Relaxed surfaces of Ge2Hf4Si4TeSb (Amm2)

Miller indices refer to the conventional cell with roughly a = 3.7 Å, b = 3.7 Å, c = 32.3 Å. A slab's termination, or an adsorbate's site, needn't be the most stable one. Unless it was free, the lattice is the bulk crystal's, which may come from another functional.

A (001) slab (2 Ge, 4 Hf, 1 Sb, 4 Si and 1 Te atoms), relaxed in r2SCAN with the first 4 atoms held:
12
Lattice="3.7175 0 0 0 3.7326 0 0 0 28.9493" pbc="T T F"
Hf 0 0 12.892
Ge 1.859 1.866 13.623
Ge 0 1.866 15.41
Hf 1.859 0 16.117
Te 0 0 7.351
Hf 1.859 1.866 8.72
Si 1.859 0 10.78
Si 0 1.866 10.788
Si 0 0 18.245
Si 1.859 1.866 18.237
Hf 0 1.866 20.306
Sb 1.859 0 21.594

A (111) slab (16 Ge, 32 Hf, 8 Sb, 32 Si and 8 Te atoms), relaxed in r2SCAN with the first 40 atoms held:
96
Lattice="10.536 0 0 -1.3223 16.1429 0 0 0 25.5011" pbc="T T F"
Hf 1.344 5.241 10.901
Hf 6.612 5.241 10.901
Sb 3.978 6.383 10.995
Sb 9.246 6.383 10.995
Te 1.344 8.516 11.17
Te 6.612 8.516 11.17
Hf 3.978 9.743 11.27
Hf 9.246 9.743 11.27
Hf 1.344 13.89 11.609
Hf 6.612 13.89 11.609
Ge 3.978 14.618 11.669
Ge 9.246 14.618 11.669
Si 0.032 3.066 12.045
Si 2.666 3.071 12.045
Si 5.3 3.066 12.045
Si 7.934 3.071 12.045
Si 0.032 11.686 12.75
Si 2.666 11.689 12.751
Si 5.3 11.686 12.75
Si 7.934 11.689 12.751
Ge 3.988 0.149 13.127
Ge 9.256 0.149 13.127
Hf 1.354 0.854 13.185
Hf 6.622 0.854 13.185
Hf 3.988 5.026 13.527
Hf 9.256 5.026 13.527
Sb 1.354 6.168 13.62
Sb 6.622 6.168 13.62
Te 3.988 8.301 13.795
Te 9.256 8.301 13.795
Hf 1.354 9.528 13.895
Hf 6.622 9.528 13.895
Hf 3.988 13.675 14.235
Hf 9.256 13.675 14.235
Ge 1.354 14.403 14.294
Ge 6.622 14.403 14.294
Si 0.043 2.857 14.67
Si 2.677 2.851 14.67
Si 5.311 2.857 14.67
Si 7.945 2.851 14.67
Sb 6.6 5.202 7.534
Sb 1.332 5.302 7.581
Ge 4.015 0.432 7.74
Ge 9.276 0.399 7.764
Si 0.02 12.208 7.786
Si 7.942 12.153 7.808
Hf 1.346 1.163 8.163
Hf 6.633 1.167 8.164
Te 3.966 8.863 8.214
Te 9.238 8.653 8.305
Hf 3.976 5.375 8.444
Hf 9.234 5.38 8.438
Ge 6.573 14.553 8.523
Ge 1.289 14.665 8.552
Hf 1.292 10.045 8.784
Hf 6.632 10.029 8.779
Hf 9.202 14.193 9.038
Hf 3.937 14.225 9.095
Si 0.079 3.234 9.516
Si 2.635 3.219 9.501
Si 5.336 3.22 9.532
Si 7.894 3.228 9.521
Si 2.667 11.95 10.145
Si 5.277 11.952 10.114
Si 0.018 11.943 10.202
Si 7.919 11.929 10.214
Ge 6.701 0.173 10.546
Ge 1.423 0.227 10.566
Hf 4.006 1.004 10.587
Hf 9.28 1.009 10.563
Si 0.048 11.516 15.304
Si 2.628 11.511 15.303
Si 5.34 11.518 15.301
Si 7.926 11.517 15.363
Hf 4.058 0.6 15.827
Hf 9.348 0.602 15.82
Hf 1.371 4.801 16.089
Hf 6.645 4.782 16.098
Ge 0.108 16.037 16.098
Ge 5.409 16.062 16.074
Hf 9.243 9.404 16.298
Hf 3.934 9.452 16.412
Te 1.287 8.105 16.68
Hf 6.7 13.55 16.727
Te 6.627 8.269 16.778
Hf 1.386 13.469 16.763
Si 0.104 2.621 17.059
Si 2.704 2.608 17.07
Si 5.357 2.612 17.064
Si 7.982 2.6 17.067
Sb 4.006 5.183 17.144
Sb 9.273 5.196 17.13
Ge 9.279 14.241 17.132
Ge 3.948 14.363 17.099
Si 4.793 12.049 17.701
Si 2.553 11.25 17.766

A (115) slab (10 Ge, 20 Hf, 5 Sb, 20 Si and 5 Te atoms), relaxed in r2SCAN with the first 23 atoms held:
60
Lattice="5.268 0 0 -1.3437 17.3845 0 0 0 27.0397" pbc="T T F"
Hf 3.988 1.873 11.791
Sb 1.354 2.934 12.225
Si -1.301 16.844 12.227
Si 1.333 16.839 12.225
Ge 0.021 13.731 12.375
Hf 1.344 10.903 12.641
Hf 2.655 14.386 12.644
Ge 3.978 11.579 12.917
Te 3.988 4.914 13.036
Si 0.032 8.457 13.063
Si 2.666 8.46 13.064
Hf 1.354 6.054 13.503
Hf 1.365 0.876 14.229
Sb 3.999 1.936 14.663
Si 1.344 15.847 14.664
Si 3.978 15.842 14.662
Ge 2.666 12.733 14.813
Hf 3.988 9.905 15.079
Hf 0.032 13.388 15.081
Ge 1.354 10.581 15.355
Te 1.365 3.917 15.474
Si 0.043 7.462 15.502
Si 2.677 7.459 15.5
Ge 0.03 15.627 7.322
Ge 3.911 13.585 7.665
Te 3.981 6.823 8.036
Hf 1.288 12.948 7.974
Hf 2.626 16.19 7.951
Si 0.087 10.432 8.31
Si 2.572 10.441 8.282
Hf 1.346 8.088 8.704
Sb 3.98 3.363 8.787
Hf 1.348 2.771 9.491
Si -0.009 0.392 9.795
Si 2.713 0.401 9.803
Ge 2.678 14.55 9.953
Hf 3.972 11.934 10.183
Hf 0.001 15.311 10.191
Te 1.348 5.783 10.479
Ge 1.322 12.509 10.531
Si 2.661 9.456 10.645
Si 0.032 9.455 10.653
Hf 3.981 7.054 11.016
Hf 3.997 5.058 15.976
Hf 2.663 17.24 16.74
Si 1.367 14.826 16.978
Si 3.99 14.843 16.971
Sb 1.369 1.116 17.341
Hf 1.336 8.978 17.462
Hf 2.711 12.303 17.464
Ge 0.087 11.639 17.567
Si 0.05 6.606 17.812
Si 2.657 6.607 17.828
Ge 3.964 9.596 18.014
Hf 1.366 4.206 18.214
Te 4.003 3.457 18.848
Hf 0.053 16.144 18.956
Si 1.361 13.831 19.207
Si 4.013 13.852 19.199
Sb 2.684 16.428 19.928

A (104) slab (8 Ge, 16 Hf, 4 Sb, 16 Si and 4 Te atoms), relaxed in r2SCAN with the first 18 atoms held:
48
Lattice="3.7326 0 0 1.8663 17.7239 0 0 0 27.7087" pbc="T T F"
Si 3.733 9.674 11.466
Hf 1.866 15.288 12.013
Hf 1.866 2.144 12.081
Hf 3.733 7.024 12.289
Hf 1.866 11.581 12.347
Si 3.733 17.205 12.898
Si 1.866 8.891 13.152
Ge 3.733 13.866 13.403
Te 1.866 5.126 13.46
Sb 3.733 2.404 14.249
Ge 3.733 11.464 14.341
Si 1.866 16.43 14.588
Si 3.733 8.115 14.84
Hf 1.866 13.729 15.387
Hf 1.866 0.584 15.456
Hf 3.733 5.465 15.664
Hf 1.866 10.021 15.722
Si 3.733 15.646 16.273
Sb 3.733 5.923 7.376
Ge 3.733 14.991 7.563
Si 3.733 1.755 7.974
Si 3.733 11.148 8.17
Hf 1.866 3.791 8.668
Hf 1.866 16.852 8.696
Hf 1.866 13.243 8.935
Hf 3.733 8.598 8.973
Si 1.866 1.076 9.475
Si 1.866 10.505 9.695
Te 1.866 6.647 9.984
Ge 3.733 15.307 10.01
Sb 3.733 3.968 10.822
Ge 3.733 12.952 10.909
Si 3.733 0.257 11.243
Si 1.866 7.343 16.496
Te 1.866 3.535 16.841
Ge 3.733 12.38 16.837
Sb 3.733 0.896 17.741
Ge 3.733 10.02 17.729
Si 1.866 14.813 18.037
Si 3.733 6.507 18.256
Hf 1.866 12.066 18.803
Hf 3.733 16.73 18.766
Hf 3.733 3.787 19.034
Hf 1.866 8.461 19.038
Si 3.733 14.178 19.575
Si 1.866 5.844 19.772
Ge 3.733 10.323 20.177
Te 1.866 1.885 20.359

A (117) slab (10 Ge, 20 Hf, 5 Sb, 20 Si and 5 Te atoms), relaxed in r2SCAN with the first 14 atoms held:
60
Lattice="5.268 0 0 1.2797 18.5431 0 0 0 25.3632" pbc="T T F"
Sb 2.655 17.365 11.007
Te 4.01 0.679 12.071
Hf 1.365 6.667 12.466
Si 2.687 4.19 12.565
Si 5.321 4.187 12.563
Ge 5.311 9.506 12.575
Hf 1.376 1.748 12.683
Hf 2.666 15.061 12.723
Ge 3.999 7.301 12.829
Si 1.354 12.607 12.834
Si 3.988 12.612 12.837
Hf 2.677 10.12 12.927
Sb 5.3 16.056 13.292
Te 2.666 17.912 14.356
Te 3.995 3.314 7.362
Sb 5.299 17.946 7.56
Ge 5.324 12.048 7.747
Ge 3.911 9.986 7.896
Si 2.594 6.831 8.093
Si 5.342 6.809 8.105
Hf 1.294 9.34 8.1
Hf 1.356 4.423 8.181
Hf 2.663 17.483 8.277
Hf 2.653 12.63 8.423
Si 1.366 15.038 8.37
Si 3.951 15.033 8.379
Te 1.374 1.868 9.633
Hf 3.97 8.027 10.204
Ge 2.696 10.666 10.237
Hf 3.997 3.077 10.333
Si 2.672 5.507 10.299
Si 5.316 5.512 10.296
Hf 5.293 16.319 10.392
Ge 1.332 8.565 10.582
Hf 5.289 11.403 10.599
Si 1.359 13.861 10.585
Si 3.97 13.857 10.585
Si 2.685 2.944 14.825
Si 5.337 2.944 14.822
Hf 4.019 5.408 14.792
Ge 2.715 8.258 14.839
Hf 4.017 0.486 15.01
Si 1.37 11.273 15.056
Si 4.002 11.268 15.057
Hf 5.313 13.692 15.096
Ge 1.355 6.145 15.16
Hf 5.344 8.757 15.173
Sb 2.669 14.903 15.833
Si 2.663 1.789 17.006
Si 5.365 1.786 17.008
Hf 1.375 4.183 16.967
Hf 2.691 12.379 17.137
Hf 2.66 17.88 17.112
Hf 2.743 7.461 17.321
Si 1.429 9.96 17.258
Si 3.99 9.98 17.263
Ge 5.397 6.809 17.497
Ge 3.97 4.769 17.658
Te 5.294 17.106 17.712
Sb 5.322 12.558 18.155

A (115) slab (10 Ge, 20 Hf, 5 Sb, 20 Si and 5 Te atoms), relaxed in r2SCAN with the first 24 atoms held:
60
Lattice="5.268 0 0 -1.3437 17.3845 0 0 0 27.1913" pbc="T T F"
Hf 2.666 17.263 11.526
Sb 1.376 0.939 11.96
Si 1.354 14.844 11.959
Si 3.988 14.849 11.961
Ge 0.043 11.736 12.11
Hf 1.365 8.907 12.375
Hf 2.677 12.391 12.378
Ge 3.999 9.583 12.652
Te 4.01 2.919 12.771
Si 0.053 6.461 12.797
Si 2.687 6.464 12.799
Hf 1.376 4.059 13.237
Hf 0.043 16.265 13.964
Si 3.999 13.846 14.397
Si 1.365 13.851 14.399
Sb 2.677 17.325 14.398
Ge 2.687 10.738 14.548
Hf 4.01 7.91 14.813
Hf 0.053 11.393 14.816
Ge 1.376 8.585 15.09
Te 1.386 1.921 15.208
Si 0.064 5.467 15.236
Si 2.698 5.464 15.235
Hf 4.02 3.061 15.675
Ge 4.016 11.691 7.7
Te 4.013 4.84 7.773
Hf 1.365 10.87 7.771
Si 0.124 8.418 8.06
Si 2.631 8.431 8.088
Hf 1.38 6.075 8.445
Sb 4.007 1.245 8.5
Hf 1.369 0.748 9.234
Ge 2.632 13.001 9.324
Si 1.347 15.739 9.62
Si 3.949 15.749 9.623
Hf -0.004 13.336 9.926
Hf 4.033 9.955 9.964
Te 1.379 3.769 10.215
Ge 1.432 10.668 10.328
Si 0.069 7.462 10.394
Si 2.685 7.456 10.395
Hf 4.01 5.061 10.749
Hf 2.68 15.231 16.485
Si 1.355 12.82 16.762
Si 4.009 12.822 16.767
Ge -0.001 9.684 16.894
Sb 0.043 16.527 17.066
Hf 2.66 10.336 17.21
Hf 1.416 6.987 17.255
Si 2.706 4.586 17.544
Si 0.09 4.598 17.557
Ge 4.053 7.364 17.861
Hf 1.395 2.201 17.957
Te 4.026 1.494 18.644
Hf 0.054 14.204 18.694
Si 4.018 11.846 19.084
Si 1.354 11.86 19.105
Ge 2.667 8.62 19.518
Hf 0.05 9.432 19.452
Sb 2.685 14.547 19.65

A (113) slab (10 Ge, 20 Hf, 5 Sb, 20 Si and 5 Te atoms), relaxed in r2SCAN with the first 23 atoms held:
60
Lattice="5.268 0 0 1.301 16.5671 0 0 0 27.4764" pbc="T T F"
Sb 3.978 5.173 11.498
Si 2.655 10.758 11.514
Si 5.289 10.762 11.515
Si 2.666 1.736 12.011
Si 5.3 1.731 12.009
Te 1.344 7.251 12.009
Hf 3.978 8.447 12.302
Ge 5.289 15.246 12.616
Hf 2.655 15.933 12.785
Hf 1.344 12.488 13.295
Ge 3.978 13.197 13.469
Hf 3.988 3.432 13.783
Sb 1.354 4.544 14.056
Si 2.666 10.134 14.073
Si 5.3 10.13 14.072
Si 2.677 1.103 14.567
Si 5.311 1.108 14.569
Te 3.988 6.622 14.567
Hf 1.354 7.819 14.86
Ge 2.666 14.618 15.174
Hf 5.3 15.305 15.343
Hf 3.988 11.859 15.853
Ge 1.354 12.569 16.027
Ge 5.303 16.364 7.33
Hf 1.325 0.467 7.881
Sb 1.337 4.608 7.959
Ge 3.91 14.401 7.969
Hf 1.288 13.821 8.372
Hf 3.973 4.603 8.822
Si 2.579 11.394 9.044
Te 3.974 7.811 9.146
Si 5.336 11.39 9.067
Si 2.621 2.278 9.512
Si 5.334 2.287 9.515
Hf 1.338 9.107 9.798
Ge 2.678 15.693 10.093
Hf 5.267 16.479 10.216
Hf 3.966 13.151 10.718
Ge 1.316 13.762 10.968
Hf 1.343 4.036 11.224
Hf 1.364 2.799 16.41
Si 2.667 9.519 16.615
Si 5.312 9.525 16.612
Sb 3.995 3.995 16.747
Si 0.053 0.461 17.022
Si 2.702 0.477 17.008
Te 1.357 5.893 17.218
Hf 3.991 7.204 17.434
Hf 2.708 14.608 17.866
Ge 5.352 13.949 18.06
Hf 1.338 11.323 18.324
Hf 4.021 2.079 18.815
Ge 3.959 11.991 18.785
Si 2.672 9.055 19.067
Si 5.295 9.055 19.052
Si 3.999 16.403 19.349
Si 1.369 16.377 19.366
Sb 1.384 2.415 19.806
Hf 1.36 6.856 19.787
Te 3.994 5.778 20.226

A (111) slab (8 Ge, 16 Hf, 4 Sb, 16 Si and 4 Te atoms), relaxed in r2SCAN with the first 20 atoms held:
48
Lattice="5.268 0 0 -1.3223 16.1429 0 0 0 24.7957" pbc="T T F"
Ge 1.344 0.363 10.502
Hf 3.978 1.069 10.56
Hf 1.344 5.241 10.901
Sb 3.978 6.383 10.995
Te 1.344 8.516 11.17
Hf 3.978 9.743 11.27
Hf 1.344 13.89 11.609
Ge 3.978 14.618 11.669
Si 0.032 3.066 12.045
Si 2.666 3.071 12.045
Si 0.032 11.686 12.75
Si 2.666 11.689 12.751
Ge 3.988 0.149 13.127
Hf 1.354 0.854 13.185
Hf 3.988 5.026 13.527
Sb 1.354 6.168 13.62
Te 3.988 8.301 13.795
Hf 1.354 9.528 13.895
Hf 3.988 13.675 14.235
Ge 1.354 14.403 14.294
Sb 1.334 5.231 7.508
Ge 3.987 0.489 7.728
Si 0.016 12.239 7.771
Si 2.631 12.188 7.789
Hf 1.346 1.235 8.094
Te 3.961 8.639 8.26
Hf 3.97 5.446 8.415
Ge 1.277 14.69 8.59
Hf 1.322 10.06 8.716
Hf 3.911 14.219 9.02
Si 0.062 3.271 9.491
Si 2.621 3.27 9.488
Si 0.016 11.935 10.198
Si 2.639 11.929 10.213
Si 0.051 2.831 14.545
Si 2.685 2.825 14.554
Si 0.038 11.524 15.371
Si 2.682 11.516 15.384
Hf 4.051 0.577 15.801
Hf 1.375 4.746 16.062
Ge 0.086 16.042 16.113
Hf 3.995 9.408 16.297
Hf 1.368 13.532 16.707
Te 1.363 8.292 16.782
Si 0.067 2.606 16.96
Si 2.706 2.58 16.971
Sb 4.007 5.203 17.007
Ge 3.991 14.176 17.117

A (015) slab (8 Ge, 16 Hf, 4 Sb, 16 Si and 4 Te atoms), relaxed in r2SCAN with the first 20 atoms held:
48
Lattice="3.7175 0 0 0 18.5993 0 0 0 27.4128" pbc="T T F"
Hf 1.859 6.097 11.284
Ge 1.859 9.191 11.647
Hf 0 1.539 11.769
Si 1.859 12.579 11.839
Si 0 4.265 12.346
Hf 1.859 15.294 12.422
Ge 0 7.645 12.543
Hf 0 10.759 12.895
Te 0 17.296 13.418
Si 0 13.512 13.455
Sb 1.859 1.484 13.959
Si 1.859 5.206 13.958
Hf 1.859 7.969 14.513
Ge 1.859 11.064 14.875
Hf 0 3.412 14.998
Si 1.859 14.452 15.068
Si 0 6.138 15.575
Hf 1.859 17.167 15.65
Ge 0 9.518 15.772
Hf 0 12.632 16.123
Sb 1.859 15.937 7.412
Si 1.859 1.578 7.623
Ge 1.859 7.176 8.129
Hf 1.859 4.173 8.275
Hf 0 18.168 8.517
Si 1.859 10.842 8.721
Si 0 2.323 9.092
Ge 0 5.921 9.221
Hf 1.859 13.45 9.261
Hf 0 8.882 9.665
Te 0 15.479 10.093
Si 0 11.617 10.19
Sb 1.859 18.208 10.681
Si 1.859 3.346 10.808
Si 0 15.372 16.607
Te 0 0.592 16.652
Si 1.859 7.103 17.222
Sb 1.859 3.283 17.294
Hf 1.859 9.842 17.744
Hf 0 5.254 18.157
Ge 1.859 12.808 18.191
Si 1.859 16.404 18.31
Si 0 7.864 18.711
Hf 1.859 0.582 18.867
Hf 0 14.565 19.139
Ge 0 11.55 19.276
Si 0 17.155 19.781
Te 0 2.586 20.022

A (110) slab (16 Ge, 32 Hf, 8 Sb, 32 Si and 8 Te atoms), relaxed in r2SCAN with the first 36 atoms held:
96
Lattice="5.268 0 0 0 32.1781 0 0 0 25.5359" pbc="T T F"
Si 1.301 3.714 11.451
Si 3.935 3.717 11.451
Si 1.301 12.361 11.451
Si 3.935 12.366 11.451
Ge 3.935 16.972 11.451
Hf 1.301 17.703 11.451
Hf 3.935 21.863 11.451
Te 1.301 23.095 11.451
Sb 3.935 25.235 11.451
Hf 1.301 26.381 11.451
Hf 3.935 30.567 11.451
Ge 1.301 31.274 11.451
Ge 2.613 0.883 12.768
Hf 5.247 1.613 12.768
Hf 2.613 5.774 12.768
Te 5.247 7.006 12.768
Sb 2.613 9.146 12.768
Hf 5.247 10.292 12.768
Hf 2.613 14.478 12.768
Ge 5.247 15.185 12.768
Si 2.613 19.806 12.768
Si 5.247 19.803 12.768
Si 5.247 28.45 12.768
Si 2.613 28.455 12.768
Si 1.29 3.717 14.085
Si 3.924 3.714 14.085
Si 1.29 12.366 14.085
Si 3.924 12.361 14.085
Ge 1.29 16.972 14.085
Hf 3.924 17.703 14.085
Hf 1.29 21.863 14.085
Te 3.924 23.095 14.085
Sb 1.29 25.235 14.085
Hf 3.924 26.381 14.085
Hf 1.29 30.567 14.085
Ge 3.924 31.274 14.085
Sb 2.631 10.625 6.779
Te 5.26 6.705 7.088
Ge 2.606 0.772 7.349
Ge 5.219 15.352 7.357
Hf 0.007 1.485 7.741
Hf 2.626 5.619 7.709
Hf 5.262 10.461 7.663
Hf 2.63 14.555 7.728
Sb 1.308 26.519 8.113
Ge 1.35 17.108 8.44
Te 3.938 22.982 8.486
Ge 3.978 31.189 8.474
Si 1.295 3.627 8.86
Si 3.95 3.619 8.86
Si 1.34 12.448 8.928
Si 3.89 12.44 8.933
Hf 3.98 17.579 8.917
Hf 1.34 30.645 8.935
Hf 1.304 21.801 9.044
Hf 3.938 26.385 8.973
Te 2.616 7.08 10.018
Sb 5.251 9.067 10.041
Hf 5.248 5.79 10.108
Hf 2.617 10.317 10.133
Hf 5.249 14.573 10.149
Si 2.64 19.749 10.088
Si 5.244 19.751 10.104
Ge 5.208 0.773 10.226
Hf 2.616 1.525 10.162
Ge 2.568 15.319 10.207
Si 0.031 28.468 10.164
Si 2.579 28.468 10.18
Hf 2.605 10.311 15.339
Si 2.62 19.781 15.292
Si 5.24 19.786 15.295
Si 2.614 28.477 15.28
Si 5.239 28.475 15.281
Hf 2.562 1.495 15.369
Hf 5.231 5.689 15.368
Hf 5.218 14.537 15.418
Te 2.601 7.057 15.679
Ge 2.586 15.286 15.727
Ge 5.184 1.095 15.84
Sb 5.239 9.892 16.43
Si 1.265 3.604 16.497
Si 3.917 3.596 16.517
Si 1.292 12.439 16.482
Si 3.9 12.436 16.489
Hf 1.283 17.661 16.632
Hf 3.951 21.75 16.638
Hf 1.295 26.442 16.615
Hf 3.934 30.614 16.652
Ge 1.311 31.428 16.887
Te 1.311 23.076 16.965
Ge 3.951 17.061 17.077
Sb 3.931 25.997 17.646
Si 2.697 19.624 17.711
Si 5.238 19.693 17.722
Si 2.611 28.548 17.697
Si 5.252 28.545 17.699

A (110) slab (16 Ge, 32 Hf, 8 Sb, 32 Si and 8 Te atoms), relaxed in r2SCAN with the first 48 atoms held:
96
Lattice="5.268 0 0 0 32.1781 0 0 0 24.2189" pbc="T T F"
Ge 5.257 0.883 10.134
Hf 2.623 1.613 10.134
Hf 5.257 5.774 10.134
Te 2.623 7.006 10.134
Sb 5.257 9.146 10.134
Hf 2.623 10.292 10.134
Hf 5.257 14.478 10.134
Ge 2.623 15.185 10.134
Si 2.623 19.803 10.134
Si 5.257 19.806 10.134
Si 2.623 28.45 10.134
Si 5.257 28.455 10.134
Si 1.301 3.714 11.451
Si 3.935 3.717 11.451
Si 1.301 12.361 11.451
Si 3.935 12.366 11.451
Ge 3.935 16.972 11.451
Hf 1.301 17.703 11.451
Hf 3.935 21.863 11.451
Te 1.301 23.095 11.451
Sb 3.935 25.235 11.451
Hf 1.301 26.381 11.451
Hf 3.935 30.567 11.451
Ge 1.301 31.274 11.451
Ge 2.613 0.883 12.768
Hf 5.247 1.613 12.768
Hf 2.613 5.774 12.768
Te 5.247 7.006 12.768
Sb 2.613 9.146 12.768
Hf 5.247 10.292 12.768
Hf 2.613 14.478 12.768
Ge 5.247 15.185 12.768
Si 2.613 19.806 12.768
Si 5.247 19.803 12.768
Si 5.247 28.45 12.768
Si 2.613 28.455 12.768
Si 1.29 3.717 14.085
Si 3.924 3.714 14.085
Si 1.29 12.366 14.085
Si 3.924 12.361 14.085
Ge 1.29 16.972 14.085
Hf 3.924 17.703 14.085
Hf 1.29 21.863 14.085
Te 3.924 23.095 14.085
Sb 1.29 25.235 14.085
Hf 3.924 26.381 14.085
Hf 1.29 30.567 14.085
Ge 3.924 31.274 14.085
Sb 2.628 10.472 6.786
Te 5.266 6.905 7.165
Ge 2.623 0.892 7.299
Ge 5.247 15.282 7.354
Hf 0.005 1.567 7.657
Hf 2.631 5.724 7.726
Hf 5.263 10.304 7.653
Hf 2.621 14.521 7.664
Si 0.019 19.705 7.713
Si 2.615 19.653 7.706
Si 0.002 28.534 7.72
Si 2.664 28.509 7.733
Sb 1.317 25.97 7.809
Ge 1.364 17.156 8.365
Ge 3.987 31.306 8.46
Te 3.945 23.131 8.554
Si 1.315 3.687 8.806
Si 3.942 3.678 8.81
Hf 3.997 17.595 8.831
Hf 1.315 21.769 8.846
Hf 1.361 30.621 8.791
Si 1.347 12.372 8.877
Si 3.909 12.373 8.883
Hf 3.951 26.402 8.876
Hf 2.597 10.313 15.343
Si 2.639 28.462 15.336
Si 5.201 28.461 15.342
Hf 2.551 1.506 15.388
Hf 5.233 5.68 15.373
Hf 5.187 14.532 15.428
Si 2.606 19.767 15.409
Si 5.232 19.776 15.412
Te 2.602 7.042 15.665
Ge 2.561 15.217 15.759
Ge 5.183 1.067 15.854
Sb 5.231 9.881 16.41
Si 1.261 3.616 16.506
Si 3.932 3.564 16.513
Si 1.278 12.445 16.499
Si 3.884 12.42 16.486
Hf 3.916 21.813 16.493
Hf 1.275 17.656 16.562
Hf 1.285 26.393 16.566
Hf 3.927 30.61 16.555
Ge 3.925 16.981 16.92
Ge 1.301 31.371 16.864
Te 1.282 22.994 17.054
Sb 3.92 26.561 17.433
